Relaxed surfaces of Co2Pd14S7 (Fmm2)

Miller indices refer to the conventional cell with roughly a = 12.6 Å, b = 12.4 Å, c = 8.8 Å. A slab's termination, or an adsorbate's site, needn't be the most stable one. Unless it was free, the lattice is the bulk crystal's, which may come from another functional.

A (100) slab (8 Co, 56 Pd and 28 S atoms, net moment 12.5 μB), relaxed in PBEsol with the first 36 atoms held:
92
Lattice="7.6012 0 0 -2.4808 14.3141 0 0 0 26.8187" pbc="T T F"
Pd 1.363 1.809 11.858
Pd 4.521 1.901 11.858
Pd 6.849 3.541 11.858
S 2.864 3.609 11.858
S 5.799 5.675 11.858
Pd 0.398 6.483 11.858
S 2.565 7.15 11.858
Pd 3.923 8.966 11.858
Pd -0.52 9.058 11.858
Pd 1.808 10.698 11.858
S 5.425 10.766 11.858
S 0.758 12.832 11.858
Pd 2.958 13.641 11.858
S -2.476 14.307 11.858
Co 4.586 4.28 13.161
Co -0.455 11.437 13.161
Pd 3.022 0.223 13.409
Pd 1.332 4.387 13.409
Pd 5.582 7.38 13.409
Pd 3.893 11.544 13.409
S 5.824 2.523 13.798
S 0.783 9.681 13.798
Pd 3.081 6.417 13.919
Pd -1.96 13.574 13.919
Pd 5.601 0.317 14.517
Pd 0.375 1.99 14.517
Pd 0.56 7.474 14.517
Pd 2.935 9.147 14.517
S 2.566 1.753 14.993
S 0.045 5.332 14.993
S 5.126 8.911 14.993
S 2.605 12.489 14.993
Pd 3.081 3.896 15.469
Pd 5.456 5.568 15.469
Pd 5.641 11.053 15.469
Pd 0.415 12.725 15.469
Pd -1.224 7.888 7.377
Pd 3.118 10.997 7.426
S -1.718 13.144 7.532
S 3.493 5.975 7.586
Pd 0.563 9.979 7.743
Pd 5.613 2.862 7.801
Pd 5.594 5.492 8.304
Pd 5.678 11.008 8.263
Pd 0.372 12.647 8.333
Pd 3.169 3.845 8.373
S 0.211 5.256 8.492
S 2.6 1.71 8.597
S 5.06 8.939 8.733
S 2.528 12.595 8.769
Pd 5.568 0.377 9.302
Pd 0.458 2.04 9.272
Pd 0.571 7.362 9.262
Pd 2.907 9.103 9.289
Pd 3.093 6.415 9.795
Pd -1.998 13.623 9.756
S 5.899 2.542 9.93
S 0.752 9.601 9.913
Pd 2.995 0.227 10.256
Pd 1.345 4.413 10.266
Pd 5.565 7.381 10.294
Pd 3.889 11.577 10.28
Co 4.618 4.25 10.545
Co -0.443 11.41 10.551
Pd 0.517 10.079 15.999
Pd 5.585 2.911 16.086
S 3.311 6.135 16.221
S -1.742 13.268 16.19
Pd 3.072 10.878 16.548
Pd 3.847 0.823 16.585
Pd 0.508 3.768 16.633
Pd -1.123 7.938 16.564
Co 2.032 7.911 16.748
Co 0.349 0.971 16.853
Pd 3.625 13.512 17.187
Pd 6.428 5.527 18.029
Pd 1.963 5.583 17.976
Pd 4.264 7.273 17.982
Pd 2.973 3.093 18.099
Pd 5.457 9.848 18.117
Co 6.09 1.606 18.229
S 0.419 7.311 18.173
S 3.038 9.273 18.236
Pd 1.103 12.259 18.22
S 5.187 3.615 18.303
Pd -1.677 12.514 18.332
Co 0.865 9.419 18.398
S 0.701 2.301 18.5
Pd 2.221 0.505 18.643
S 4.561 0.051 18.744
Pd 3.475 11.392 19.117
S -0.401 10.825 19.238

A (100) slab (4 Co, 28 Pd and 14 S atoms, net moment 6.2 μB), relaxed in PBEsol with the first 18 atoms held:
46
Lattice="7.6012 0 0 -2.5602 7.1571 0 0 0 26.5704" pbc="T T F"
S 0.005 0.007 11.858
Pd 5.439 0.674 11.858
S 3.239 1.482 11.858
S 0.304 3.548 11.858
Pd 4.288 3.617 11.858
Pd -1.198 5.348 11.858
Pd 1.961 5.256 11.858
Co 2.026 2.877 13.161
Pd 6.373 2.77 13.409
Pd 0.461 6.934 13.409
S 3.264 4.634 13.798
Pd 0.521 0.74 13.919
Pd 5.416 5.167 14.517
Pd 3.041 6.84 14.517
S 5.086 1.825 14.993
S 0.005 5.404 14.993
Pd 2.896 1.589 15.469
Pd 0.521 3.261 15.469
Pd 5.618 3.335 7.382
Pd 1.248 6.413 7.382
S 0.794 1.127 7.52
Pd 3.041 4.317 7.741
Pd 2.886 1.638 8.247
Pd 0.57 3.269 8.247
S 5.046 1.741 8.731
S -0.06 5.338 8.731
Pd 5.391 5.182 9.288
Pd 3.064 6.821 9.288
Pd 0.514 0.73 9.781
S 3.248 4.611 9.921
Pd 6.377 2.739 10.281
Pd 0.431 6.927 10.281
Co 2.021 2.869 10.561
Pd 2.958 4.2 16.076
S 0.74 1.051 16.195
Pd 5.52 3.427 16.587
Pd 1.368 6.352 16.587
Co 4.563 6.478 16.714
Pd 7 1.67 17.948
Pd -0.785 7.153 17.948
Pd 3.879 1.695 18.055
Pd 0.29 4.223 18.055
S 5.721 5.139 18.143
S 2.912 7.118 18.143
S 2.371 3.367 18.309
Co 3.579 5.081 18.386

A (010) slab (4 Co, 28 Pd and 14 S atoms, net moment 3.4 μB), relaxed in PBEsol with the first 20 atoms held:
46
Lattice="7.6462 0 0 -2.6348 7.1778 0 0 0 25.2854" pbc="T T F"
S 5.051 1.759 10.247
S -0.09 5.348 10.247
Pd 5.391 5.013 10.756
Pd 2.848 6.789 10.756
Pd 0.398 0.569 11.199
S 3.25 4.656 11.56
Pd 1.905 2.729 11.931
Pd 6.274 2.679 11.902
Pd 0.353 6.813 11.902
Pd 5.438 0.437 13.354
S 3.357 1.42 13.354
Co 4.065 3.547 13.354
S 0.177 3.641 13.354
Co 1.929 5.038 13.354
Pd -1.463 5.256 13.354
S 5.006 7.171 13.354
Pd 1.905 2.729 14.778
Pd 6.274 2.679 14.807
Pd 0.353 6.813 14.807
S 3.25 4.656 15.149
S 2.745 3.932 6.987
S 5.386 0.425 7.299
Pd 3.651 1.864 7.258
Pd 0.492 4.07 7.258
S -1.457 5.202 7.299
Pd 4.014 5.749 7.726
S 0.977 1.399 8.276
Pd 5.516 3.359 8.573
Pd 1.253 6.336 8.573
Co 6.658 0.959 8.905
Co -1.394 6.581 8.905
Pd 2.829 4.052 9.366
Pd 2.832 1.368 9.754
Pd 0.308 3.13 9.754
Pd 0.422 0.604 15.492
Pd 5.404 5.087 15.931
Pd 2.913 6.826 15.931
S 4.937 1.751 16.432
S -0.057 5.238 16.432
Pd 2.809 1.367 17.035
Pd 0.315 3.108 17.035
Pd 2.877 4.121 17.295
S 0.666 0.954 17.792
Pd 5.397 3.303 17.887
Pd 1.241 6.205 17.887
Pd 4.386 6.282 18.107

A (210) slab (8 Co, 56 Pd and 28 S atoms, net moment 10.1 μB), relaxed in PBEsol with the first 38 atoms held:
92
Lattice="8.7542 0 0 -4.3771 13.9205 0 0 0 25.2608" pbc="T T F"
Pd 1.049 7.101 10.58
S -1.301 6.77 10.747
Pd 0.905 1.895 10.898
Pd 3.683 6.447 10.91
Pd 7.343 0.329 11.018
S 5.668 1.95 11.006
Co -0.858 8.959 11.102
S 0.044 12.558 11.338
S 4.421 12.558 11.338
Co 3.519 2.237 11.575
S 1.291 9.246 11.671
Pd 2.966 10.866 11.658
Pd -0.694 4.748 11.767
Pd 5.282 9.3 11.779
S 3.076 4.426 11.929
Pd 5.426 4.094 12.096
Pd 5.935 6.75 12.494
Pd -1.411 11.295 12.508
Pd -2.82 13.725 12.523
S 0.009 2.824 12.738
Pd 1.558 5.842 12.952
Pd 2.966 8.273 12.967
Pd 1.558 12.817 12.981
Pd 5.426 1.553 13.379
S 3.076 1.221 13.546
Pd 8.06 0.899 13.708
Pd 0.905 10.267 13.696
Pd -1.411 8.701 13.817
S -3.087 10.322 13.805
Co 3.519 3.41 13.901
S 0.044 7.01 14.137
S 4.421 7.01 14.137
Co 3.519 10.609 14.373
S 5.668 3.697 14.469
Pd -1.411 5.318 14.457
Pd 0.905 3.752 14.577
Pd -0.694 13.12 14.565
S 3.076 12.798 14.728
S 0.617 13.37 7.423
S -0.736 2.807 7.626
Pd 5.862 3.455 7.584
S 0.599 7.036 7.663
Pd -2.812 10.019 7.652
S 3.225 12.585 7.92
Pd -3.271 12.783 7.975
Pd 5.158 7.504 8.235
Pd -0.751 11.859 8.226
Pd -0.268 5.004 8.273
Pd 2.549 6.139 8.323
Co 8.129 0.779 8.472
S 4.144 4.561 8.516
S 1.484 0.979 8.76
Pd 5.405 1.078 8.901
Pd 3.117 2.617 8.934
Co -0.947 7.733 8.875
Pd 3.612 10.495 8.952
S -1.245 9.831 9.173
Pd 1.057 9.694 9.366
Pd 1.601 12.382 9.62
Pd 5.952 5.41 9.659
Pd 7.356 2.982 9.832
S 4.199 8.503 9.913
Pd 1.561 4.388 10.218
Pd -2.76 11.379 10.204
Pd -1.364 13.909 10.184
Pd -3.355 12.468 14.906
Pd 1.612 8.199 15.247
Pd 1.578 1.268 15.266
Pd 3.043 5.662 15.312
Pd 7.343 2.645 15.64
S -0.194 11.022 15.575
Pd 5.932 0.235 15.805
Pd 5.961 7.212 15.789
Pd 5.433 9.896 16.141
S 3.146 9.67 16.292
Pd 3.163 3.085 16.511
Pd 5.491 4.61 16.529
Pd -0.771 9.003 16.543
Co 3.42 11.779 16.593
S 1.498 4.697 16.723
S 4.117 1.101 16.952
Co -0.618 4.8 17.01
Pd -1.82 13.406 17.139
Pd 8.473 0.594 17.171
Pd 3.649 7.689 17.16
Pd 0.796 12.049 17.219
Pd 1.002 6.809 17.441
S -1.313 6.831 17.511
Pd 1.576 9.538 17.809
S -3.764 12.484 17.781
Pd 5.856 2.178 17.877
S -0.73 2.783 17.859

A (131) slab (6 Co, 42 Pd and 21 S atoms, net moment 9.5 μB), relaxed in PBEsol with the first 28 atoms held:
69
Lattice="7.6462 0 0 -0.1291 12.4315 0 0 0 26.5243" pbc="T T F"
Pd 0.251 12.364 11.333
Pd 2.988 2.064 11.426
Pd 2.848 10.285 11.358
S 3.25 8.036 11.728
S 3.357 4.337 11.791
S 5.885 0.025 12.208
Pd 5.391 8.747 12.246
Pd 5.438 3.485 12.283
Pd 1.905 6.181 12.37
Pd 6.274 6.153 12.42
S -0.005 3.1 12.505
S -0.09 9.291 12.519
Pd 1.171 1.442 13.462
Pd 1.133 10.915 13.492
Pd 4.411 10.973 13.493
Co 4.564 1.254 13.571
Pd 2.988 3.516 13.942
Pd 2.903 8.737 13.938
Pd 0.342 7.685 14.033
Pd 0.398 4.677 14.084
S 2.811 0.043 14.269
S 5.051 6.183 14.313
Co 6.571 12.393 14.316
Pd 5.483 4.069 14.947
Pd 2.886 6.147 14.921
Pd 5.493 8.279 15.014
S 5.885 1.819 15.316
S 5.863 10.552 15.379
S 0.65 1.68 8.249
S 0.489 10.546 8.203
Pd 6.668 12.345 8.732
Pd 2.813 2.368 8.774
Pd 2.617 9.767 8.772
Co 1.518 12.318 8.817
S 4.92 3.132 8.86
S 4.82 9.326 8.873
Pd 3.978 12.276 8.951
Pd 6.012 7.636 9.842
Pd 6.123 4.73 9.903
Pd 1.918 4.776 10.006
Co 1.886 7.533 10.177
Pd 0.358 2.572 10.33
Pd 0.275 9.658 10.315
Pd 5.486 1.581 10.438
S 0.135 6.272 10.464
Pd 5.417 10.782 10.563
S 2.461 12.4 10.698
Co 4.044 6.192 10.821
Pd 0.411 2.589 15.782
S 0.721 6.202 15.838
Pd 0.332 9.655 15.865
Pd 4.43 12.413 15.981
Pd 1.174 12.383 16.091
S 2.576 3.167 16.195
S 2.525 9.142 16.164
Co 6.849 7.362 16.89
Pd 3.927 4.746 17.097
Pd 7.009 4.767 17.099
Pd 3.875 7.587 17.08
Pd 5.521 2.464 17.437
Pd 5.578 9.749 17.464
Pd 2.987 10.773 17.614
Pd 2.99 1.51 17.656
S 7.624 0.029 17.954
S 5.457 6.212 18.066
Pd 0.436 2.115 18.363
Pd 0.44 10.424 18.394
Pd 5.365 12.341 18.485
S 3.213 12.342 19.25

A (110) slab (6 Co, 42 Pd and 21 S atoms, net moment 8.3 μB), relaxed in PBEsol with the first 26 atoms held:
69
Lattice="8.7542 0 0 0 8.8275 0 0 0 27.5207" pbc="T T F"
S 0.044 0.039 11.554
S 4.421 0.039 11.554
S 0.009 4.453 11.554
Pd 1.558 1.522 12.307
Pd 7.343 7.363 12.394
Co 3.519 5.378 12.471
Pd 5.426 3.45 12.565
S 3.076 3.189 12.828
S 5.668 5.83 12.919
Pd 5.935 0.806 13.03
Pd 0.905 5.916 13.004
Pd 8.06 2.935 13.085
Pd 2.966 8.039 13.064
Pd 3.683 1.595 14.436
Pd 1.558 3.725 14.491
Pd 7.343 5.318 14.457
Pd 5.282 7.442 14.516
S 1.291 7.528 14.602
S 7.453 1.341 14.693
Pd 1.049 1.08 14.956
Pd 2.966 5.994 15.127
Co 7.896 7.98 15.05
Pd 5.935 3.009 15.213
S 4.386 0.078 15.967
S 0.044 4.491 15.967
S 4.421 4.491 15.967
S 5.018 8.219 7.273
S 8.316 4.991 7.374
Pd 6.363 6.303 7.746
S 1.537 1.562 8.247
Pd 3.188 3.124 8.282
Pd 1.248 8.073 8.269
Co 8.191 1.128 8.498
Pd 5.37 1.328 8.487
Pd 1.476 5.32 8.59
S 7.768 7.886 8.608
Pd 7.126 3.632 8.682
Pd 3.753 7.069 8.692
Pd 3.014 0.872 9.974
Pd 0.865 3.005 10.017
S 5.482 2.941 10.117
Pd 8.057 6.044 10.097
Pd 5.994 8.08 10.143
S 3.017 5.602 10.303
Pd 5.402 5.371 10.369
Co 3.483 3.515 10.705
Pd 7.295 1.598 10.792
Pd 1.614 7.372 10.838
Pd 2.906 2.931 16.697
Pd 5.948 5.984 16.69
Co 7.853 0.989 16.858
Pd 1.065 7.867 16.962
S 7.44 7.676 17.064
S 1.184 1.462 17.321
Pd 5.269 1.552 17.48
Pd 7.372 3.659 17.544
Pd 1.596 5.249 17.471
Pd 3.699 7.387 17.535
Pd 2.869 0.944 18.703
Pd 8.053 6.17 18.752
Pd 0.997 3.022 18.881
Co 3.659 3.658 18.942
Pd 6.043 8.09 18.856
S 5.774 3.112 19.208
Pd 5.453 5.436 19.241
S 3.147 5.791 19.175
Pd 7.529 1.482 19.335
Pd 1.551 7.485 19.561
S 8.208 8.238 20.016

A (311) slab (6 Co, 42 Pd and 21 S atoms, net moment 6.6 μB), relaxed in PBEsol with the first 23 atoms held:
69
Lattice="7.6012 0 0 0.0397 12.4321 0 0 0 24.7013" pbc="T T F"
Pd 3.081 8.346 10.749
Pd 3.022 4.136 10.822
Pd 0.375 6.221 10.888
Pd 4.288 0.039 11.419
S 0.304 0.097 11.385
S 2.566 6.257 11.418
Pd 0.521 3.562 11.748
Pd 5.601 4.776 11.732
Pd 5.602 7.735 11.799
Pd 0.501 8.824 11.753
Co 2.026 1.334 12.171
Pd 2 11.055 12.246
Pd 6.373 1.552 12.332
Pd 6.443 10.976 12.293
S 5.086 3.166 13.223
S 5.086 9.407 13.209
Pd 3.853 6.239 13.262
Pd 2.896 3.61 13.515
Co 7.107 6.272 13.531
Pd 2.918 8.832 13.545
S 3.264 0.138 13.607
S 0.743 4.434 13.867
S 0.718 8.134 13.952
Pd 5.592 10.866 7.532
S 5.124 0.626 7.558
Pd 6.249 2.642 7.562
S 3.017 6.284 7.636
Pd 3.084 12.103 7.652
Pd 3.556 2.266 8.155
Pd 1.01 1.444 8.289
Pd 7.084 5.324 8.303
Pd 3.136 9.555 8.263
Pd 1.896 4.387 8.375
Pd 0.723 11.033 8.421
Pd 4.522 4.785 8.577
Pd 1.374 7.471 8.665
Co 4.395 7.378 8.838
S 0.076 3.272 9.31
Pd 6.435 0.204 9.511
S 0.063 9.161 9.459
Pd 5.518 9.785 9.917
Co 2.118 0.011 10.001
S 5.815 6.274 9.951
Pd 5.47 2.639 10.125
S 3.345 10.6 10.253
S 3.242 1.889 10.436
Pd 0.544 2.167 14.283
Pd 5.407 0.049 14.405
Pd 0.549 10.379 14.427
S 0.048 0.091 14.979
S 5.397 6.309 15.007
Pd 1.805 6.363 15.209
Pd 3.161 10.931 15.234
Pd 5.599 2.661 15.373
Pd 5.705 9.893 15.392
Pd 3.026 1.591 15.454
Co 7.014 7.61 15.614
Pd 3.919 4.776 15.867
Pd 7.162 4.822 15.87
Pd 3.984 7.877 15.936
Co 6.449 0.455 16.698
Pd 1.378 12.106 16.782
Pd 0.682 2.426 16.955
S 2.755 3.242 17.012
Pd 0.616 9.517 17.048
S 2.916 9.596 17.045
S 0.749 7.164 17.138
S 6.371 10.911 17.352
S 6.101 2.346 17.578
